Relaxed point defects in BeSnSb2 (I-42d)

Each is one defect in a periodic cell, named by the atoms that it adds and removes. Nearby atoms may have rearranged, and its site needn't be the most stable one. Unless it was free, the lattice is the bulk crystal's, which may come from another functional.

One Be vacancy (Be11Sb24Sn12, charge -2), relaxed in r2SCAN:
47
Lattice="3.0392 -9.1176 -6.0989 3.0392 9.1176 -6.0989 9.1176 -3.0392 6.0989" pbc="T T T"
Be 6.063 -3.025 -9.191
Sb 4.567 -4.254 -7.651
Sb 7.608 -1.826 -7.642
Sb 4.562 1.813 -7.63
Be 9.132 -3.029 -6.117
Sn 6.08 -0.016 -6.098
Sn 6.012 -6.093 -6.04
Sb 4.157 -7.743 -4.671
Sb 7.9 -4.546 -4.59
Sb 14.07 -4.441 -4.626
Sb 4.239 -1.534 -4.568
Sb 10.349 -1.528 -4.564
Sb 7.891 1.528 -4.559
Sb 4.274 4.573 -4.598
Sn 6.056 -9.067 -3.075
Be 3.074 -6.143 -3.104
Be 9.108 -6.078 -3.063
Sn 12.174 -3.086 -3.053
Be 9.131 -0.003 -3.056
Sn 6.074 -3.051 -3.043
Be 3.014 -0.032 -3.045
Sn 6.065 3.054 -3.021
Sb 7.603 -7.291 -1.515
Sb 4.549 -4.898 -1.531
Sb 10.613 -4.87 -1.505
Sb 1.451 -1.158 -1.466
Sb 7.601 -1.21 -1.522
Sb 4.518 1.223 -1.505
Sb 10.639 1.237 -1.522
Sb 7.632 4.864 -1.507
Sb 10.731 -11.025 -1.433
Sn 9.135 -9.16 -0.056
Sn 3.054 -3 -0.052
Be 6.085 -6.08 -0.004
Be 12.162 -6.099 -0.022
Sn 9.107 -3.038 0.026
Be 6.066 0.003 -0.012
Be 12.16 0.001 -0.018
Sn 9.171 3.073 0.071
Sb 10.945 -7.639 1.5
Sb 4.871 -1.514 1.549
Sb 10.93 -1.496 1.543
Sb 7.286 1.524 1.511
Sb 7.297 -4.583 1.555
Sn 9.191 -6.072 3.055
Be 6.118 -3.017 3.069
Sn 9.054 -0.017 3.081

One Be vacancy (Be11Sb24Sn12, charge -1, atomic moments summing to 0.5 μB), relaxed in r2SCAN:
47
Lattice="3.0392 -9.1176 -6.0989 3.0392 9.1176 -6.0989 9.1176 -3.0392 6.0989" pbc="T T T"
Be 6.049 -3.01 -9.174
Be 6.111 2.965 -9.185
Sb 4.567 -4.254 -7.63
Sb 7.598 -1.826 -7.629
Sb 4.563 1.811 -7.632
Be 9.131 -3.032 -6.114
Sn 6.075 -0.01 -6.09
Be 9.121 3.021 -6.1
Sn 6.031 -6.086 -6.035
Sb 4.185 -7.764 -4.691
Sb 7.91 -4.546 -4.576
Sb 14.054 -4.438 -4.621
Sb 4.236 -1.54 -4.56
Sb 10.347 -1.531 -4.564
Sb 7.886 1.529 -4.557
Sb 4.249 4.572 -4.585
Sn 6.06 -9.078 -3.056
Be 9.113 -6.086 -3.055
Be 3.042 0.031 -3.069
Be 9.129 -0.001 -3.057
Be 9.124 6.054 -3.061
Sn 12.164 -3.086 -3.041
Sn 6.082 -3.044 -3.037
Sn 6.067 3.062 -3.027
Sb 7.613 -7.306 -1.513
Sb 4.545 -4.89 -1.539
Sb 10.613 -4.877 -1.5
Sb 7.607 -1.208 -1.517
Sb 1.485 -1.143 -1.532
Sb 4.533 1.237 -1.502
Sb 10.626 1.232 -1.514
Sb 7.624 4.86 -1.503
Sn 9.163 -9.181 -0.025
Be 12.158 -6.096 -0.01
Sn 3.032 -2.997 -0.003
Sn 9.111 -3.04 0.021
Be 6.076 0.005 -0.013
Be 12.163 0.009 -0.027
Sn 9.164 3.076 0.075
Sb 10.962 -7.634 1.518
Sb 7.287 -4.589 1.527
Sb 4.873 -1.5 1.547
Sb 10.933 -1.481 1.522
Sb 7.284 1.521 1.518
Sn 9.146 -6.076 3.057
Sn 9.079 -0.004 3.071
Sb 7.673 -1.928 4.574

One Sn vacancy (Be12Sb24Sn11, charge -2, atomic moments summing to 1 μB), relaxed in r2SCAN:
47
Lattice="3.0392 -9.1176 -6.0989 3.0392 9.1176 -6.0989 9.1176 -3.0392 6.0989" pbc="T T T"
Be 6.103 -2.991 -9.081
Sn 9.082 -0.06 -9.084
Be 6.056 3.03 -9.137
Sb 4.553 -4.243 -7.594
Sb 7.502 -1.716 -7.455
Sb 4.676 1.822 -7.496
Sn 6.093 -6.095 -6.097
Be 3.072 -2.965 -6.06
Be 9.076 -3.038 -6.085
Sn 12.161 0.012 -6.061
Be 3.058 3.039 -6.081
Be 9.102 2.999 -6.132
Sn 6.077 6.055 -6.092
Sb 4.472 -1.341 -4.815
Sb 7.793 1.416 -4.771
Sb 4.261 -7.62 -4.553
Sb 10.33 -1.55 -4.562
Sb 7.878 -4.549 -4.54
Sb 13.975 -4.539 -4.54
Sb 4.243 4.57 -4.52
Be 3.095 -0.103 -3.151
Be 9.139 -6.082 -3.066
Sn 5.963 -2.974 -3.139
Be 9.057 0.012 -3.132
Sn 6.112 2.962 -3.133
Be 9.091 6.063 -3.062
Sn 12.212 -2.961 -2.954
Sn 12.161 3.026 -3.042
Sb 7.582 -1.235 -1.569
Sb 4.545 1.187 -1.564
Sb 10.623 1.168 -1.55
Sb 7.537 4.859 -1.552
Sb 10.617 -10.953 -1.512
Sb 7.616 -7.301 -1.542
Sb 4.573 -4.866 -1.535
Sb 10.65 -4.861 -1.52
Sb 1.544 -1.218 -1.538
Sn 9.094 -3.046 -0.006
Be 0.011 -0.014 -0.008
Be 6.085 -0.005 -0.042
Sn 9.127 3.053 -0.014
Sb 10.982 -7.559 1.524
Sb 7.262 -4.602 1.529
Sb 4.862 -1.509 1.518
Sb 10.949 -1.539 1.529
Sb 7.304 1.505 1.508
Sn 9.129 -0.009 3.059

One Sn vacancy (Be12Sb24Sn11, charge -1, atomic moments summing to 0.5 μB), relaxed in r2SCAN:
47
Lattice="3.0392 -9.1176 -6.0989 3.0392 9.1176 -6.0989 9.1176 -3.0392 6.0989" pbc="T T T"
Be 6.075 -3.01 -9.12
Sn 9.109 -0.033 -9.125
Be 6.053 3.027 -9.144
Sb 4.564 -4.235 -7.592
Sb 7.616 -1.855 -7.61
Sb 4.642 1.83 -7.534
Sn 6.094 -6.079 -6.081
Be 3.119 -2.917 -6.067
Be 3.034 3.003 -6.067
Be 9.067 2.972 -6.13
Sn 6.073 6.057 -6.097
Be 9.068 -3.034 -6.043
Sb 4.539 -1.29 -4.788
Sb 7.767 1.398 -4.705
Sb 4.249 -7.615 -4.563
Sb 13.965 -4.539 -4.56
Sb 10.339 -1.533 -4.582
Sb 4.235 4.549 -4.554
Sb 7.879 -4.543 -4.515
Sn 5.972 -2.973 -3.101
Be 3.103 -0.087 -3.135
Be 9.068 -0.034 -3.106
Sn 6.076 2.975 -3.096
Be 9.081 6.082 -3.066
Be 9.145 -6.076 -3.046
Sn 12.199 -2.958 -2.976
Sn 12.166 3.023 -3.04
Sb 10.617 1.161 -1.569
Sb 7.517 4.892 -1.564
Sb 10.615 -10.951 -1.515
Sb 7.617 -7.298 -1.526
Sb 4.553 -4.878 -1.534
Sb 10.659 -4.843 -1.506
Sb 1.547 -1.219 -1.54
Sb 7.586 -1.24 -1.544
Sb 4.531 1.191 -1.537
Sn 9.144 -9.093 0.033
Sn 9.076 -3.062 0.012
Be 0.011 -0.015 -0.017
Be 6.097 0.009 -0.039
Sn 9.113 3.05 -0.025
Sb 11.004 -7.536 1.521
Sb 7.236 -4.623 1.546
Sb 4.874 -1.506 1.493
Sb 10.929 -1.548 1.54
Sb 7.3 1.516 1.52
Sn 9.124 0.003 3.07

One Sn vacancy (Be12Sb24Sn11, charge -3, atomic moments summing to 0.5 μB), relaxed in r2SCAN:
47
Lattice="3.0392 -9.1176 -6.0989 3.0392 9.1176 -6.0989 9.1176 -3.0392 6.0989" pbc="T T T"
Be 6.107 -3.012 -9.116
Sn 9.077 -0.064 -9.08
Be 6.029 3.01 -9.103
Sb 4.551 -4.228 -7.599
Sb 7.497 -1.768 -7.51
Sb 4.737 1.682 -7.458
Sn 6.087 -6.089 -6.097
Be 3.059 -2.952 -6.065
Be 9.065 -3.025 -6.095
Be 3.111 3.002 -6.123
Be 9.086 2.954 -6.059
Sn 6.079 6.049 -6.088
Sn 12.158 0.011 -6.046
Sb 4.46 -1.345 -4.811
Sb 7.703 1.345 -4.788
Sb 10.298 -1.531 -4.561
Sb 4.255 -7.613 -4.544
Sb 7.868 -4.537 -4.536
Sb 13.959 -4.538 -4.54
Sb 4.25 4.537 -4.539
Be 9.122 -6.083 -3.057
Sn 5.943 -2.974 -3.119
Be 3.105 -0.087 -3.15
Be 9.073 0.074 -3.143
Sn 6.18 2.99 -3.138
Be 9.099 6.074 -3.059
Sn 12.193 -2.931 -2.97
Sb 7.585 -1.204 -1.588
Sb 4.563 1.227 -1.577
Sb 10.626 -10.941 -1.512
Sb 7.603 -7.305 -1.522
Sb 4.573 -4.895 -1.506
Sb 10.633 -4.845 -1.528
Sb 1.557 -1.206 -1.532
Sb 10.658 1.168 -1.543
Sb 7.544 4.902 -1.517
Be 6.082 0.009 -0.053
Sn 9.076 -3.029 -0.005
Be 0.012 -0.014 -0.003
Sn 9.137 3.052 -0.035
Sb 10.991 -7.557 1.531
Sb 7.256 -4.603 1.526
Sb 4.864 -1.496 1.514
Sb 10.961 -1.534 1.511
Sb 7.304 1.515 1.508
Sn 9.13 -6.077 3.054
Sn 9.139 -0.001 3.05

One interstitial Sb atom (Be12Sb25Sn12, charge +1), relaxed in r2SCAN:
49
Lattice="3.0392 -9.1176 -6.0989 3.0392 9.1176 -6.0989 9.1176 -3.0392 6.0989" pbc="T T T"
Be 6.169 -2.917 -9.077
Sb 4.67 -4.25 -7.583
Sb 7.74 -1.83 -7.555
Sb 4.654 1.823 -7.617
Be 3.137 -9.054 -6.104
Sn 6.175 -6.075 -6.061
Be 3.125 -3.037 -6.114
Be 9.222 -3.037 -6.068
Sn 6.155 -0.015 -6.109
Be 3.143 2.993 -6.112
Sb 4.184 4.753 -4.713
Sb 8.002 -4.552 -4.567
Sb 4.319 -1.523 -4.595
Sb 10.353 -1.449 -4.558
Sb 7.86 1.613 -4.584
Sb 4.311 -7.549 -4.546
Sb 14.146 -4.331 -4.428
Sn 5.955 3.249 -3.164
Sn 6.108 -3.087 -3.088
Be 3.109 0.001 -3.11
Be 9.042 0.033 -3.076
Sn 6.129 -9.076 -3.014
Be 9.169 -6.056 -3.018
Be 3.081 -6.043 -3.049
Sn 12.14 -2.969 -3.012
Sb 10.822 1.117 -1.654
Sb 4.591 1.259 -1.584
Sb 7.653 -7.251 -1.493
Sb 10.704 -4.878 -1.507
Sb 4.582 -4.849 -1.508
Sb 7.63 -1.301 -1.539
Sb 1.61 -1.116 -1.528
Sb 7.64 4.893 -1.516
Sb 10.594 -11.015 -1.419
Sn 7.98 2.049 -1.16
Be 6.135 0.019 -0.069
Sn 9.168 -9.07 0.046
Be 6.119 -6.039 0.002
Sn 9.171 -3.072 0.014
Sn 3.134 -2.94 -0.02
Sb 10.181 2.216 1.017
Sb 11.006 -7.543 1.544
Sb 7.31 -4.534 1.546
Sb 10.992 -1.519 1.516
Sb 4.938 -1.437 1.55
Sb 7.304 1.388 1.714
Be 6.088 -3.023 3.043
Sn 9.204 -5.975 3.052
Sn 9.188 -0.128 3.216

One interstitial Sb atom (Be12Sb25Sn12, charge +3), loosely relaxed in r2SCAN:
49
Lattice="3.0392 -9.1176 -6.0989 3.0392 9.1176 -6.0989 9.1176 -3.0392 6.0989" pbc="T T T"
Be 6.157 -3.034 -9.142
Sb 4.567 1.852 -7.671
Sb 7.543 -1.758 -7.592
Sb 4.568 -4.32 -7.534
Be 3.074 3.046 -6.159
Be 9.031 -3.004 -6.104
Sn 6.035 0.053 -6.076
Sn 6.127 -6.122 -6.023
Sn 12.13 0.028 -6.048
Sb 7.948 -4.568 -4.558
Sb 13.955 -4.485 -4.612
Sb 4.267 -1.544 -4.569
Sb 10.319 -1.539 -4.583
Sb 7.96 1.507 -4.599
Sb 4.543 4.593 -4.598
Sb 4.231 -7.6 -4.539
Be 3.046 -6.047 -3.073
Sn 6.097 -3.067 -3.061
Be 9.057 -0.086 -3.098
Be 9.091 6.058 -3.083
Sn 6.072 -9.091 -3.028
Be 9.142 -6.098 -3.049
Sn 12.1 -3.04 -3.007
Be 3.104 -0.052 -3.034
Sn 6.132 2.893 -2.986
Sb 10.546 1.293 -1.652
Sb 7.411 4.994 -1.638
Sb 7.618 -7.282 -1.522
Sb 4.574 -4.888 -1.536
Sb 10.622 -4.891 -1.502
Sb 1.526 -1.175 -1.54
Sb 7.581 -1.225 -1.537
Sb 4.543 1.157 -1.471
Sb 10.486 -11.083 -1.376
Sn 8.949 3.207 -0.159
Sn 3.19 -2.913 -0.103
Be 6.104 -6.068 -0.023
Be 12.151 -6.049 -0.001
Sn 9.079 -3.052 -0.034
Be 0.059 0.023 -0.017
Be 6.127 -0.005 -0.013
Sb 10.969 -7.585 1.517
Sb 7.276 -4.556 1.515
Sb 10.78 1.516 1.491
Sb 10.931 -1.594 1.56
Sb 4.905 -1.446 1.568
Sb 7.329 1.475 1.558
Sn 9.161 -6.022 3.002
Sn 8.998 -0.183 3.254

One interstitial Sb atom (Be12Sb25Sn12, charge -1), loosely relaxed in r2SCAN:
49
Lattice="3.0392 -9.1176 -6.0989 3.0392 9.1176 -6.0989 9.1176 -3.0392 6.0989" pbc="T T T"
Sb 5.223 -0.97 -9.3
Sn 9.125 -0.103 -9.148
Be 6.007 2.973 -9.144
Be 6.2 -3.151 -8.793
Sb 4.591 -4.368 -7.503
Sb 7.829 -1.95 -7.435
Sb 4.532 2.02 -7.414
Sn 6.147 -0.009 -6.163
Be 9.3 -3.246 -6.055
Sn 5.984 -6.309 -5.96
Sb 4.323 -1.552 -4.67
Sb 10.327 -1.596 -4.665
Sb 7.901 -4.655 -4.624
Sb 7.941 1.493 -4.594
Sb 4.062 4.747 -4.608
Sb 3.968 -7.939 -4.442
Be 9.094 -0.127 -3.2
Be 3.226 0.037 -3.207
Sn 6.001 3.053 -3.244
Be 9.117 -6.108 -3.089
Sn 6.103 -3.093 -3.104
Sn 11.963 -2.803 -2.768
Sb 1.695 -1.187 -1.783
Sb 10.591 1.058 -1.691
Sb 7.575 4.804 -1.668
Sb 7.613 -7.325 -1.571
Sb 4.547 -4.924 -1.575
Sb 7.62 -1.262 -1.574
Sb 4.617 1.229 -1.569
Sb 10.58 -4.919 -1.491
Sn 8.944 2.84 -0.23
Be 6.084 -6.131 -0.065
Sn 3.015 -3.04 -0.077
Be 6.088 -0.043 -0.088
Sn 9.142 -9.16 -0.042
Be 12.16 -6.117 -0.027
Sn 9.092 -3.075 0.027
Be 12.04 0.114 0.047
Sb 11.344 3.969 0.44
Sb 4.873 -1.548 1.441
Sb 10.963 -7.644 1.496
Sb 7.248 -4.608 1.49
Sb 10.945 -1.509 1.504
Sb 7.239 1.452 1.502
Sn 9.114 -6.115 2.988
Be 6.058 -3.074 2.967
Sn 9.128 0.019 3.031
Sb 7.575 -1.847 4.457
Be 9.221 -3.043 5.73

One interstitial Sb atom (Be12Sb25Sn12, charge -3), loosely relaxed in r2SCAN:
49
Lattice="3.0392 -9.1176 -6.0989 3.0392 9.1176 -6.0989 9.1176 -3.0392 6.0989" pbc="T T T"
Be 6.155 -3.008 -9.128
Sb 4.642 1.922 -7.684
Sb 4.637 -4.166 -7.635
Sb 7.626 -1.753 -7.611
Sn 6.166 -6.032 -6.135
Be 9.207 -2.904 -6.127
Sn 6.112 0.097 -6.056
Be 3.182 3.07 -6.092
Sb 9.901 -7.131 -4.901
Sb 4.261 -7.59 -4.671
Sb 4.173 -1.513 -4.682
Sb 8.036 -4.486 -4.609
Sb 4.291 4.603 -4.561
Sb 14.037 -4.534 -4.492
Sb 10.361 -1.413 -4.548
Sb 7.978 1.622 -4.531
Sn 5.992 -3.105 -3.291
Be 3.082 -6.059 -3.172
Sn 6.112 -9.07 -3.11
Be 9.065 -5.971 -2.983
Sn 12.171 -2.992 -3.014
Be 3.004 -0.194 -3.036
Be 9.072 0.013 -3.023
Sn 6.1 3.104 -2.962
Sn 11.935 2.795 -2.949
Sb 7.444 -1.292 -1.756
Sb 4.455 1.146 -1.66
Sb 4.55 -4.883 -1.588
Sb 1.409 -1.326 -1.598
Sb 7.684 5.126 -1.618
Sb 10.512 -11.124 -1.475
Sb 7.611 -7.255 -1.529
Sb 10.628 -4.868 -1.549
Sb 10.287 0.947 -1.044
Be 6.074 0.052 -0.179
Be 12.147 -6.077 -0.092
Be 6.074 -6.049 -0.053
Sn 9.057 -2.972 -0.055
Sn 9.189 -9.099 -0.033
Sn 3.051 -3.017 -0.041
Sn 9.053 3.276 0.017
Be 12.139 6.005 -0.016
Sb 11.364 -1.832 1.266
Sb 8.563 -0.228 1.26
Sb 4.927 -1.432 1.398
Sb 10.955 -7.526 1.509
Sb 7.318 -4.599 1.486
Be 6.115 -2.986 2.841
Sn 9.961 -0.711 3.665

One interstitial Sb atom (Be12Sb25Sn12, charge +2, atomic moments summing to 0.4 μB), loosely relaxed in r2SCAN:
49
Lattice="3.0392 -9.1176 -6.0989 3.0392 9.1176 -6.0989 9.1176 -3.0392 6.0989" pbc="T T T"
Be 6.168 -3.012 -9.143
Sb 4.572 1.867 -7.671
Sb 7.558 -1.775 -7.587
Sb 4.592 -4.287 -7.543
Be 3.084 3.015 -6.157
Be 9.036 -3.013 -6.095
Sn 6.036 0.05 -6.082
Sn 6.117 -6.118 -6.034
Sn 12.118 0.012 -6.049
Sb 7.94 -4.57 -4.554
Sb 13.955 -4.493 -4.605
Sb 4.253 -1.54 -4.569
Sb 10.283 -1.529 -4.574
Sb 7.955 1.513 -4.585
Sb 4.537 4.593 -4.603
Sb 4.226 -7.606 -4.544
Be 9.152 -6.097 -3.059
Be 3.05 -6.045 -3.081
Sn 6.095 -3.052 -3.06
Be 9.045 -0.073 -3.09
Be 9.085 6.054 -3.095
Sn 6.079 -9.089 -3.021
Sn 12.101 -3.019 -3.022
Be 3.095 -0.04 -3.04
Sn 6.121 2.909 -2.971
Sb 10.569 1.247 -1.64
Sb 7.416 5.024 -1.64
Sb 7.627 -7.265 -1.523
Sb 4.579 -4.891 -1.543
Sb 10.633 -4.895 -1.514
Sb 1.522 -1.161 -1.546
Sb 7.587 -1.217 -1.523
Sb 4.539 1.145 -1.465
Sb 10.472 -11.106 -1.377
Sn 8.958 3.197 -0.169
Sn 3.182 -2.912 -0.105
Be 6.093 -6.081 -0.024
Be 12.154 -6.049 -0.006
Sn 9.078 -3.07 -0.02
Be 0.045 0.011 -0.013
Be 6.128 0.003 -0.008
Sb 10.966 -7.584 1.508
Sb 7.254 -4.577 1.519
Sb 10.842 1.522 1.482
Sb 10.923 -1.594 1.558
Sb 4.915 -1.445 1.561
Sb 7.33 1.472 1.556
Sn 9.151 -6.035 3.013
Sn 9.002 -0.172 3.264

One interstitial Be atom (Be13Sb24Sn12, charge +1, atomic moments summing to 0.4 μB), loosely relaxed in r2SCAN:
49
Lattice="3.0392 -9.1176 -6.0989 3.0392 9.1176 -6.0989 9.1176 -3.0392 6.0989" pbc="T T T"
Be 6.114 -3.1 -9.22
Sb 4.575 -4.235 -7.657
Sb 7.555 -1.832 -7.664
Sb 4.561 1.878 -7.641
Sn 6.074 -6.065 -6.095
Be 9.076 -3.007 -6.126
Sn 6.073 0.022 -6.111
Be 3.075 3.087 -6.088
Sb 4.227 -7.592 -4.581
Sb 14.039 -4.557 -4.643
Sb 7.911 -4.533 -4.585
Sb 4.24 -1.51 -4.599
Sb 10.325 -1.531 -4.575
Sb 7.98 1.495 -4.584
Sb 4.485 4.537 -4.556
Sn 6.068 -9.1 -3.056
Be 3.04 -6.064 -3.078
Be 9.081 -6.07 -3.063
Sn 6.072 -3.025 -3.067
Be 3.058 0.026 -3.104
Sn 12.134 -3.061 -3.025
Be 9.109 -0.066 -3.045
Sn 6.179 2.912 -2.949
Sb 1.545 -1.159 -1.565
Sb 7.564 4.977 -1.574
Sb 10.607 -10.964 -1.513
Sb 7.596 -7.28 -1.521
Sb 4.565 -4.885 -1.542
Sb 10.599 -4.899 -1.513
Sb 7.592 -1.209 -1.518
Sb 4.513 1.167 -1.491
Sb 10.621 1.294 -1.507
Sn 3.116 -2.966 -0.07
Be 0.043 0.03 -0.067
Sn 9.116 -9.107 0.01
Be 6.09 -6.07 -0.021
Be 12.165 -6.06 -0.039
Sn 9.127 -3.025 0
Be 6.074 -0.01 -0.023
Sn 8.957 3.102 0.015
Be 11.365 2.058 0.865
Sb 10.97 -7.585 1.508
Sb 7.28 -4.554 1.508
Sb 4.892 -1.49 1.54
Sb 10.943 -1.46 1.521
Sb 7.201 1.489 1.548
Sn 9.152 -6.028 3.018
Be 6.101 -3.035 3.011
Sn 9.075 0.007 3.071

One interstitial Sn atom (Be12Sb24Sn13, charge +2), loosely relaxed in r2SCAN:
49
Lattice="3.0392 -9.1176 -6.0989 3.0392 9.1176 -6.0989 9.1176 -3.0392 6.0989" pbc="T T T"
Be 6.159 -3.032 -9.145
Sb 4.568 1.846 -7.654
Sb 7.558 -1.763 -7.598
Sb 4.586 -4.305 -7.535
Be 3.042 -3.023 -6.101
Be 9.048 -3 -6.107
Sn 6.044 0.044 -6.08
Be 3.064 3.033 -6.15
Sn 6.127 -6.114 -6.029
Sn 12.131 0.018 -6.045
Sb 7.95 -4.558 -4.563
Sb 13.962 -4.484 -4.596
Sb 4.268 -1.544 -4.569
Sb 10.315 -1.538 -4.574
Sb 7.946 1.506 -4.595
Sb 4.492 4.572 -4.609
Sb 4.24 -7.598 -4.543
Be 3.047 -6.057 -3.064
Be 9.147 -6.092 -3.056
Sn 6.102 -3.057 -3.06
Be 9.078 -0.055 -3.089
Sn 6.082 -9.092 -3.031
Sn 12.117 -3.031 -3.015
Be 3.08 -0.054 -3.04
Sn 6.119 2.927 -3.01
Sb 10.581 1.269 -1.634
Sb 7.424 4.996 -1.643
Sb 7.627 -7.28 -1.523
Sb 4.583 -4.881 -1.538
Sb 10.633 -4.889 -1.508
Sb 1.535 -1.194 -1.521
Sb 7.594 -1.217 -1.537
Sb 4.541 1.171 -1.494
Sb 10.494 -11.089 -1.378
Sn 8.967 3.209 -0.169
Sn 3.174 -2.95 -0.068
Be 6.101 -6.078 -0.022
Sn 9.085 -3.057 -0.028
Be 0.053 0.014 -0.003
Be 6.119 0.007 -0.027
Sb 10.964 -7.587 1.525
Sb 7.273 -4.56 1.515
Sb 4.908 -1.442 1.546
Sb 7.319 1.489 1.539
Sn 10.695 1.519 1.513
Sb 10.923 -1.602 1.558
Sn 9.152 -6.028 3.013
Be 6.049 -3.047 3.006
Sn 8.99 -0.179 3.249

Sb in place of one Be atom (Be11Sb25Sn12, charge +3), loosely relaxed in r2SCAN:
48
Lattice="3.0392 -9.1176 -6.0989 3.0392 9.1176 -6.0989 9.1176 -3.0392 6.0989" pbc="T T T"
Be 6.149 -3.092 -9.105
Sn 9.195 -0.068 -9.051
Be 6.014 3.102 -9.107
Sb 4.554 -4.225 -7.592
Sb 7.572 -1.831 -7.575
Sb 4.581 1.843 -7.594
Sn 6.185 -6.009 -6.152
Be 9.117 -3.038 -6.109
Sn 6.08 0.021 -6.065
Sn 12.109 0.054 -6.031
Sn 6.114 5.984 -6.03
Sb 4.259 -1.535 -4.581
Sb 10.29 -1.526 -4.579
Sb 7.917 1.531 -4.572
Sb 4.222 4.52 -4.558
Sb 7.937 -4.524 -4.541
Sb 4.469 -7.401 -4.365
Sb 13.764 -4.744 -4.37
Be 9.131 -6.079 -3.068
Be 9.099 -0.004 -3.07
Be 3.104 0.067 -3.12
Sn 6.084 3.031 -3.059
Sn 12.06 2.964 -3.125
Be 9.044 5.979 -3.141
Sn 6.081 -3.025 -3.041
Sn 12.068 -2.96 -2.951
Sb 10.442 -10.769 -1.748
Sb 1.699 -1.407 -1.73
Sb 7.627 -7.259 -1.521
Sb 4.584 -4.879 -1.523
Sb 10.597 -4.877 -1.498
Sb 7.6 -1.202 -1.533
Sb 4.573 1.199 -1.528
Sb 10.624 1.162 -1.524
Sb 7.568 4.886 -1.537
Sn 9.038 2.983 -0.093
Sb 12.154 -12.152 -0.004
Be 6.076 -6.108 -0.031
Be 12.144 -6.048 -0.011
Sn 9.096 -3.027 -0.008
Be 6.091 -0.004 -0.03
Be 12.16 -0.006 -0.017
Sb 10.967 -7.579 1.509
Sb 7.269 -4.574 1.472
Sb 4.875 -1.51 1.497
Sb 10.948 -1.524 1.491
Sb 7.252 1.515 1.51
Sn 9.187 0.081 2.968

Sb in place of one Be atom (Be11Sb25Sn12, charge +1), loosely relaxed in r2SCAN:
48
Lattice="3.0392 -9.1176 -6.0989 3.0392 9.1176 -6.0989 9.1176 -3.0392 6.0989" pbc="T T T"
Be 6.124 -3.101 -9.127
Sn 9.19 -0.06 -9.06
Be 6.032 3.103 -9.098
Sb 4.568 -4.197 -7.593
Sb 7.557 -1.869 -7.607
Sb 4.583 1.837 -7.614
Sn 6.207 -5.995 -6.156
Sb 3.05 -9.076 -6.08
Be 9.125 -3.025 -6.133
Sn 6.097 -0.002 -6.083
Sn 12.088 0.113 -6.034
Sn 6.106 5.993 -6.01
Sb 4.241 -1.528 -4.585
Sb 10.279 -1.516 -4.6
Sb 7.936 1.527 -4.583
Sb 4.187 4.505 -4.577
Sb 7.974 -4.495 -4.547
Sb 13.743 -4.799 -4.404
Sb 4.532 -7.317 -4.342
Be 9.129 -6.071 -3.08
Be 9.099 -0.015 -3.08
Be 3.101 0.053 -3.123
Sn 6.071 3.023 -3.066
Sn 12.096 2.994 -3.088
Be 9.06 6.002 -3.13
Sn 6.075 -3.032 -3.035
Sn 12.076 -2.989 -2.989
Sb 10.388 -10.729 -1.721
Sb 1.751 -1.394 -1.687
Sb 7.599 -7.197 -1.543
Sb 4.574 -4.902 -1.503
Sb 10.603 -4.895 -1.506
Sb 7.611 -1.19 -1.531
Sb 10.615 1.137 -1.535
Sb 4.572 1.168 -1.518
Sb 7.579 4.886 -1.549
Sn 9.008 2.948 -0.089
Be 6.08 -6.089 -0.023
Be 12.143 -6.057 -0.007
Sn 9.092 -3.043 0.002
Be 6.086 -0.032 -0.029
Be 12.151 -0.034 -0.031
Sb 10.985 -7.578 1.527
Sb 7.25 -4.572 1.501
Sb 4.899 -1.525 1.506
Sb 10.955 -1.537 1.5
Sb 7.216 1.484 1.528
Sn 9.169 0.068 2.996

Sb in place of one Be atom (Be11Sb25Sn12, charge +2, atomic moments summing to 0.4 μB), loosely relaxed in r2SCAN:
48
Lattice="3.0392 -9.1176 -6.0989 3.0392 9.1176 -6.0989 9.1176 -3.0392 6.0989" pbc="T T T"
Be 6.138 -3.097 -9.112
Sn 9.191 -0.065 -9.062
Be 6.023 3.1 -9.101
Sb 4.562 -4.217 -7.591
Sb 7.57 -1.846 -7.592
Sb 4.582 1.836 -7.601
Sb 3.04 -9.099 -6.095
Sn 6.189 -6.005 -6.144
Be 9.125 -3.031 -6.12
Sn 6.092 0.007 -6.076
Sn 12.1 0.083 -6.039
Sn 6.107 5.993 -6.028
Sb 4.253 -1.531 -4.586
Sb 10.29 -1.519 -4.589
Sb 7.924 1.527 -4.576
Sb 4.211 4.517 -4.569
Sb 7.957 -4.509 -4.544
Sb 13.748 -4.771 -4.376
Sb 4.503 -7.36 -4.348
Be 9.13 -6.076 -3.072
Be 9.103 -0.008 -3.073
Be 3.104 0.06 -3.125
Sn 6.079 3.031 -3.063
Sn 12.085 2.98 -3.109
Be 9.05 5.995 -3.14
Sn 6.077 -3.03 -3.038
Sn 12.074 -2.976 -2.971
Sb 10.406 -10.737 -1.739
Sb 1.733 -1.41 -1.716
Sb 7.609 -7.229 -1.532
Sb 4.578 -4.89 -1.511
Sb 10.599 -4.881 -1.501
Sb 7.606 -1.199 -1.532
Sb 4.571 1.189 -1.524
Sb 10.621 1.159 -1.528
Sb 7.577 4.884 -1.543
Sn 9.027 2.973 -0.084
Be 6.076 -6.1 -0.027
Be 12.143 -6.056 -0.008
Sn 9.091 -3.037 0.001
Be 6.087 -0.018 -0.03
Be 12.156 -0.017 -0.022
Sb 10.971 -7.585 1.517
Sb 7.26 -4.575 1.487
Sb 4.881 -1.52 1.495
Sb 10.946 -1.529 1.495
Sb 7.239 1.499 1.518
Sn 9.172 0.072 2.987
